Relaxed structures from a DFT study of HCl adsorbed on diamond(111), with one H on each top C atom

They can include metastable forms and reference structures, such as a clean host or a free molecule. Learned potentials proposed many of the starting structures, and made any amorphous part.

A slab (C96ClH33), relaxed in r2SCAN+rVV10 with the first 48 atoms held:
130
Lattice="10.0616 0 0 -5.0308 8.7136 0 0 0 24" pbc="T T F"
H 1.258 0.726 5
H 3.773 0.726 5
H 6.288 0.726 5
H 8.804 0.726 5
H 0 2.905 5
H 2.515 2.905 5
H 5.031 2.905 5
H 7.546 2.905 5
H -1.258 5.083 5
H 1.258 5.083 5
H 3.773 5.083 5
H 6.288 5.083 5
H -2.515 7.261 5
H 0 7.261 5
H 2.515 7.261 5
H 5.031 7.261 5
C 1.258 0.726 6.101
C 3.773 0.726 6.101
C 6.288 0.726 6.101
C 8.804 0.726 6.101
C 0 2.905 6.101
C 2.515 2.905 6.101
C 5.031 2.905 6.101
C 7.546 2.905 6.101
C -1.258 5.083 6.101
C 1.258 5.083 6.101
C 3.773 5.083 6.101
C 6.288 5.083 6.101
C -2.515 7.261 6.101
C 0 7.261 6.101
C 2.515 7.261 6.101
C 5.031 7.261 6.101
C 0 0 6.615
C 2.515 0 6.615
C 5.031 0 6.615
C 7.546 0 6.615
C -1.258 2.178 6.615
C 1.258 2.178 6.615
C 3.773 2.178 6.615
C 6.288 2.178 6.615
C -2.515 4.357 6.615
C 0 4.357 6.615
C 2.515 4.357 6.615
C 5.031 4.357 6.615
C -3.773 6.535 6.615
C -1.258 6.535 6.615
C 1.258 6.535 6.615
C 3.773 6.535 6.615
C 0 0 8.155
C 2.515 0 8.155
C 5.031 0 8.155
C 7.546 0 8.155
C -1.258 2.178 8.155
C 1.258 2.178 8.156
C 3.773 2.178 8.155
C 6.288 2.179 8.155
C -2.515 4.357 8.155
C 0 4.357 8.155
C 2.515 4.357 8.155
C 5.031 4.357 8.155
C -3.773 6.535 8.155
C -1.258 6.535 8.155
C 1.258 6.535 8.155
C 3.773 6.535 8.155
C 0 1.452 8.668
C 2.515 1.452 8.668
C 5.031 1.452 8.667
C 7.546 1.452 8.667
C -1.258 3.631 8.668
C 1.258 3.631 8.668
C 3.773 3.631 8.668
C 6.289 3.631 8.668
C -2.516 5.809 8.668
C 0 5.809 8.668
C 2.516 5.809 8.668
C 5.031 5.809 8.668
C -3.773 7.987 8.668
C -1.258 7.987 8.667
C 1.258 7.987 8.667
C 3.773 7.987 8.668
C 0 1.452 10.216
C 2.515 1.452 10.216
C 5.03 1.453 10.215
C 7.547 1.453 10.215
C -1.258 3.631 10.215
C 1.258 3.631 10.216
C 3.773 3.631 10.215
C 6.289 3.631 10.215
C -2.515 5.809 10.215
C 0 5.808 10.214
C 2.515 5.808 10.215
C 5.031 5.809 10.215
C -3.773 7.987 10.216
C -1.258 7.987 10.215
C 1.258 7.986 10.216
C 3.774 7.987 10.215
C 1.258 0.726 10.703
C 3.773 0.726 10.703
C 6.289 0.727 10.697
C 8.804 0.726 10.703
C 0 2.905 10.703
C 2.515 2.905 10.703
C 5.031 2.905 10.703
C 7.546 2.905 10.703
C -1.258 5.083 10.703
C 1.258 5.083 10.703
C 3.773 5.083 10.703
C 6.288 5.083 10.703
C -2.516 7.261 10.703
C -0.001 7.261 10.701
C 2.516 7.261 10.701
C 5.031 7.261 10.703
H 1.258 0.726 11.807
H 3.773 0.725 11.807
H 6.29 0.74 11.805
H 8.804 0.725 11.807
H 0 2.905 11.807
H 2.515 2.905 11.807
H 5.03 2.905 11.807
H 7.547 2.905 11.807
H -1.257 5.084 11.807
H 1.258 5.085 11.807
H 3.772 5.084 11.807
H 6.288 5.083 11.807
H -2.515 7.261 11.807
H -0.008 7.253 11.805
H 2.523 7.255 11.805
H 5.03 7.261 11.807
H 1.196 8.338 13.423
Cl 1.24 7.84 14.607

A slab (C96ClH33), relaxed in r2SCAN+rVV10 with the first 48 atoms held:
130
Lattice="10.0616 0 0 -5.0308 8.7136 0 0 0 24" pbc="T T F"
H 1.258 0.726 5
H 3.773 0.726 5
H 6.288 0.726 5
H 8.804 0.726 5
H 0 2.905 5
H 2.515 2.905 5
H 5.031 2.905 5
H 7.546 2.905 5
H -1.258 5.083 5
H 1.258 5.083 5
H 3.773 5.083 5
H 6.288 5.083 5
H -2.515 7.261 5
H 0 7.261 5
H 2.515 7.261 5
H 5.031 7.261 5
C 1.258 0.726 6.101
C 3.773 0.726 6.101
C 6.288 0.726 6.101
C 8.804 0.726 6.101
C 0 2.905 6.101
C 2.515 2.905 6.101
C 5.031 2.905 6.101
C 7.546 2.905 6.101
C -1.258 5.083 6.101
C 1.258 5.083 6.101
C 3.773 5.083 6.101
C 6.288 5.083 6.101
C -2.515 7.261 6.101
C 0 7.261 6.101
C 2.515 7.261 6.101
C 5.031 7.261 6.101
C 0 0 6.615
C 2.515 0 6.615
C 5.031 0 6.615
C 7.546 0 6.615
C -1.258 2.178 6.615
C 1.258 2.178 6.615
C 3.773 2.178 6.615
C 6.288 2.178 6.615
C -2.515 4.357 6.615
C 0 4.357 6.615
C 2.515 4.357 6.615
C 5.031 4.357 6.615
C -3.773 6.535 6.615
C -1.258 6.535 6.615
C 1.258 6.535 6.615
C 3.773 6.535 6.615
C 0 0 8.155
C 2.515 0 8.155
C 5.031 0 8.155
C 7.546 0 8.155
C -1.258 2.178 8.155
C 1.258 2.178 8.155
C 3.773 2.178 8.155
C 6.288 2.178 8.155
C -2.515 4.357 8.155
C 0 4.357 8.155
C 2.515 4.357 8.155
C 5.031 4.357 8.155
C -3.773 6.535 8.155
C -1.258 6.535 8.155
C 1.258 6.535 8.155
C 3.773 6.535 8.155
C 0 1.452 8.667
C 2.515 1.452 8.668
C 5.031 1.452 8.668
C 7.546 1.452 8.668
C -1.258 3.631 8.668
C 1.258 3.631 8.668
C 3.773 3.631 8.668
C 6.288 3.631 8.668
C -2.515 5.809 8.668
C 0 5.809 8.668
C 2.515 5.809 8.668
C 5.031 5.809 8.668
C -3.773 7.987 8.668
C -1.258 7.987 8.668
C 1.258 7.987 8.668
C 3.773 7.987 8.668
C 0 1.452 10.214
C 2.515 1.452 10.216
C 5.031 1.452 10.214
C 7.546 1.452 10.215
C -1.258 3.631 10.216
C 1.258 3.631 10.216
C 3.773 3.631 10.215
C 6.288 3.631 10.215
C -2.516 5.809 10.216
C 0 5.809 10.216
C 2.515 5.809 10.215
C 5.031 5.809 10.216
C -3.773 7.987 10.216
C -1.258 7.987 10.215
C 1.258 7.987 10.215
C 3.773 7.987 10.215
C 1.258 0.726 10.702
C 3.773 0.726 10.702
C 6.288 0.726 10.701
C 8.804 0.726 10.701
C 0 2.904 10.702
C 2.515 2.905 10.702
C 5.031 2.904 10.702
C 7.546 2.904 10.703
C -1.258 5.083 10.703
C 1.258 5.083 10.702
C 3.773 5.083 10.702
C 6.288 5.083 10.703
C -2.515 7.261 10.702
C 0 7.261 10.703
C 2.515 7.261 10.702
C 5.031 7.261 10.703
H 1.256 0.726 11.807
H 3.774 0.726 11.807
H 6.285 0.727 11.804
H 8.807 0.727 11.805
H -0.001 2.903 11.807
H 2.515 2.905 11.807
H 5.031 2.903 11.807
H 7.546 2.903 11.807
H -1.258 5.083 11.807
H 1.258 5.083 11.807
H 3.773 5.083 11.807
H 6.288 5.083 11.807
H -2.515 7.261 11.807
H 0.001 7.262 11.807
H 2.515 7.261 11.806
H 5.029 7.262 11.807
Cl 7.537 0.343 14.413
H 7.53 0.342 15.694

A slab (C96ClH33), relaxed in r2SCAN+rVV10 with the first 48 atoms held:
130
Lattice="10.0616 0 0 -5.0308 8.7136 0 0 0 24" pbc="T T F"
H 1.258 0.726 5
H 3.773 0.726 5
H 6.288 0.726 5
H 8.804 0.726 5
H 0 2.905 5
H 2.515 2.905 5
H 5.031 2.905 5
H 7.546 2.905 5
H -1.258 5.083 5
H 1.258 5.083 5
H 3.773 5.083 5
H 6.288 5.083 5
H -2.515 7.261 5
H 0 7.261 5
H 2.515 7.261 5
H 5.031 7.261 5
C 1.258 0.726 6.101
C 3.773 0.726 6.101
C 6.288 0.726 6.101
C 8.804 0.726 6.101
C 0 2.905 6.101
C 2.515 2.905 6.101
C 5.031 2.905 6.101
C 7.546 2.905 6.101
C -1.258 5.083 6.101
C 1.258 5.083 6.101
C 3.773 5.083 6.101
C 6.288 5.083 6.101
C -2.515 7.261 6.101
C 0 7.261 6.101
C 2.515 7.261 6.101
C 5.031 7.261 6.101
C 0 0 6.615
C 2.515 0 6.615
C 5.031 0 6.615
C 7.546 0 6.615
C -1.258 2.178 6.615
C 1.258 2.178 6.615
C 3.773 2.178 6.615
C 6.288 2.178 6.615
C -2.515 4.357 6.615
C 0 4.357 6.615
C 2.515 4.357 6.615
C 5.031 4.357 6.615
C -3.773 6.535 6.615
C -1.258 6.535 6.615
C 1.258 6.535 6.615
C 3.773 6.535 6.615
C 0 0 8.155
C 2.515 0 8.155
C 5.031 0 8.155
C 7.546 0 8.155
C -1.258 2.178 8.155
C 1.258 2.178 8.155
C 3.773 2.178 8.155
C 6.288 2.178 8.155
C -2.515 4.357 8.155
C 0 4.357 8.155
C 2.515 4.357 8.155
C 5.031 4.357 8.155
C -3.773 6.535 8.156
C -1.258 6.535 8.155
C 1.258 6.535 8.155
C 3.773 6.535 8.155
C 0 1.452 8.667
C 2.515 1.452 8.668
C 5.031 1.452 8.668
C 7.546 1.452 8.668
C -1.258 3.631 8.667
C 1.258 3.631 8.668
C 3.773 3.631 8.668
C 6.288 3.631 8.668
C -2.515 5.809 8.668
C 0 5.809 8.668
C 2.515 5.809 8.668
C 5.031 5.809 8.668
C -3.773 7.987 8.668
C -1.258 7.987 8.668
C 1.258 7.987 8.668
C 3.773 7.987 8.668
C 0 1.452 10.214
C 2.515 1.452 10.215
C 5.031 1.452 10.216
C 7.546 1.452 10.215
C -1.258 3.631 10.215
C 1.258 3.631 10.215
C 3.773 3.631 10.215
C 6.288 3.631 10.216
C -2.515 5.809 10.216
C 0 5.809 10.215
C 2.515 5.809 10.215
C 5.031 5.809 10.216
C -3.773 7.987 10.216
C -1.258 7.987 10.216
C 1.258 7.987 10.216
C 3.773 7.987 10.216
C 1.258 0.726 10.702
C 3.773 0.726 10.703
C 6.288 0.726 10.702
C 8.804 0.726 10.702
C 0 2.904 10.7
C 2.515 2.904 10.703
C 5.031 2.905 10.702
C 7.546 2.905 10.702
C -1.257 5.083 10.703
C 1.258 5.083 10.702
C 3.773 5.083 10.703
C 6.289 5.083 10.703
C -2.515 7.261 10.703
C 0 7.261 10.703
C 2.515 7.261 10.702
C 5.031 7.261 10.703
H 1.257 0.728 11.807
H 3.773 0.726 11.807
H 6.289 0.726 11.807
H 8.805 0.727 11.807
H -0.003 2.901 11.804
H 2.516 2.905 11.807
H 5.03 2.905 11.807
H 7.548 2.905 11.807
H -1.257 5.082 11.807
H 1.259 5.086 11.805
H 3.772 5.082 11.807
H 6.289 5.082 11.807
H -2.515 7.261 11.807
H 0 7.26 11.807
H 2.515 7.26 11.807
H 5.031 7.261 11.807
Cl 0.693 3.792 14.416
H 0.739 3.923 15.689
